Relaxed surfaces of InTeSe (P21/c)

Miller indices refer to the conventional cell with roughly a = 8.7 Å, b = 6.4 Å, c = 7.6 Å, beta = 109.6°. A slab's termination, or an adsorbate's site, needn't be the most stable one. Unless it was free, the lattice is the bulk crystal's, which may come from another functional.

A (100) slab (8 In, 8 Se and 8 Te atoms), relaxed in r2SCAN+rVV10:
24
Lattice="6.3801 0 0 0 7.4135 0 0 0 27.6705" pbc="T T F"
Te 6.139 0.488 7.122
Te 3.431 4.195 7.122
In 5.347 2.746 8.484
In 4.223 6.453 8.484
Se 2.29 0.781 9.164
Se 0.9 4.488 9.164
Se 4.087 1.807 10.71
Se 5.484 5.514 10.71
In 2.169 3.558 11.391
In 1.021 7.264 11.391
Te 0.179 2.138 12.713
Te 3.011 5.845 12.713
Te 3.369 1.75 14.958
Te 6.201 5.457 14.958
In 5.359 0.33 16.279
In 4.211 4.037 16.279
Se 0.897 2.081 16.961
Se 2.294 5.788 16.961
Se 5.48 3.107 18.507
Se 4.09 6.814 18.507
In 2.157 1.142 19.187
In 1.033 4.849 19.187
Te 2.949 3.4 20.548
Te 0.241 7.107 20.548
